Relaxed structures: La2O3

In La2O3, a fraction x of the La atoms was replaced by Lu. Every composition used one cell of 20 atoms with 8 of these sites, and the atoms and the lattice relaxed.

La2O3 (Pnma), relaxed in r2SCAN+D3(BJ)-ATM:
{"group": "Pnma", "cell": {"a": 6.285, "b": 3.592, "c": 13.91}, "sites": [["La", "4c", 0.1999, 0.25, 0.8041], ["La", "4c", 0.2465, 0.75, 0.5563], ["O", "4c", 0.0417, 0.25, 0.6163], ["O", "4c", 0.1179, 0.25, 0.2199], ["O", "4c", 0.1475, 0.75, 0.9395]]}

La5Lu3O12 (Pm), unstable to distortion according to a learned potential, relaxed in PBEsol:
{"group": "Pm", "cell": {"a": 6.097, "b": 3.44, "c": 13.512, "beta": 91.58}, "sites": [["La", "1a", 0.2886, 0, 0.6963], ["La", "1a", 0.7493, 0, 0.0528], ["La", "1b", 0.2549, 0.5, 0.9463], ["La", "1b", 0.7114, 0.5, 0.2995], ["La", "1b", 0.7398, 0.5, 0.5617], ["Lu", "1a", 0.2702, 0, 0.4289], ["Lu", "1a", 0.7906, 0, 0.8024], ["Lu", "1b", 0.2096, 0.5, 0.1986], ["O", "1a", 0.1577, 0, 0.0676], ["O", "1a", 0.3819, 0, 0.2761], ["O", "1a", 0.4717, 0, 0.8832], ["O", "1a", 0.641, 0, 0.4373], ["O", "1a", 0.9071, 0, 0.2187], ["O", "1a", 0.9223, 0, 0.6384], ["O", "1b", 0.0835, 0.5, 0.3736], ["O", "1b", 0.0987, 0.5, 0.783], ["O", "1b", 0.3308, 0.5, 0.5511], ["O", "1b", 0.5373, 0.5, 0.1235], ["O", "1b", 0.6073, 0.5, 0.7267], ["O", "1b", 0.8463, 0.5, 0.934]]}

LaLuO3 (Pmn21), relaxed in PBEsol:
{"group": "Pmn2_1", "cell": {"a": 3.386, "b": 6.049, "c": 13.318}, "sites": [["La", "2a", 0, 0.0153, 0.05], ["La", "2a", 0, 0.4402, 0.6967], ["Lu", "2a", 0, 0.4851, 0.4365], ["Lu", "2a", 0, 0.9478, 0.8004], ["O", "2a", 0, 0.1011, 0.4296], ["O", "2a", 0, 0.2979, 0.8904], ["O", "2a", 0, 0.3606, 0.2855], ["O", "2a", 0, 0.5977, 0.0507], ["O", "2a", 0, 0.8043, 0.6339], ["O", "2a", 0, 0.8705, 0.2262]]}

LaLuO3 (Pmn21), relaxed in r2SCAN+D3(BJ)-ATM:
{"group": "Pmn2_1", "cell": {"a": 3.396, "b": 6.082, "c": 13.392}, "sites": [["La", "2a", 0, 0.0172, 0.0498], ["La", "2a", 0, 0.4394, 0.6966], ["Lu", "2a", 0, 0.4848, 0.4366], ["Lu", "2a", 0, 0.9475, 0.8007], ["O", "2a", 0, 0.1018, 0.4292], ["O", "2a", 0, 0.2977, 0.891], ["O", "2a", 0, 0.3617, 0.2859], ["O", "2a", 0, 0.5982, 0.0501], ["O", "2a", 0, 0.8028, 0.6337], ["O", "2a", 0, 0.8721, 0.2265]]}

LaLu3O6 (Pmn21), relaxed in r2SCAN:
{"group": "Pmn2_1", "cell": {"a": 3.3, "b": 5.965, "c": 13.157}, "sites": [["La", "2a", 0, 0.429, 0.6978], ["Lu", "2a", 0, 0.0197, 0.0518], ["Lu", "2a", 0, 0.5009, 0.4495], ["Lu", "2a", 0, 0.9415, 0.8151], ["O", "2a", 0, 0.0964, 0.4395], ["O", "2a", 0, 0.2843, 0.8922], ["O", "2a", 0, 0.3578, 0.2889], ["O", "2a", 0, 0.6289, 0.0542], ["O", "2a", 0, 0.7623, 0.5916], ["O", "2a", 0, 0.9019, 0.2193]]}

LaLu3O6 (Pmn21), relaxed in PBEsol:
{"group": "Pmn2_1", "cell": {"a": 3.286, "b": 5.929, "c": 13.052}, "sites": [["La", "2a", 0, 0.427, 0.6981], ["Lu", "2a", 0, 0.0198, 0.0517], ["Lu", "2a", 0, 0.5014, 0.4496], ["Lu", "2a", 0, 0.9387, 0.8141], ["O", "2a", 0, 0.0973, 0.4392], ["O", "2a", 0, 0.2828, 0.8922], ["O", "2a", 0, 0.3589, 0.2884], ["O", "2a", 0, 0.6283, 0.0548], ["O", "2a", 0, 0.762, 0.5926], ["O", "2a", 0, 0.9014, 0.2193]]}
